Relaxed crystal structures

LiSc2Pt (Fm-3m), relaxed in r2SCAN:
{"group": "Fm-3m", "cell": {"a": 6.583}, "sites": [["Li", "4a", 0, 0, 0], ["Sc", "8c", 0.25, 0.25, 0.25], ["Pt", "4b", 0.5, 0.5, 0.5]]}
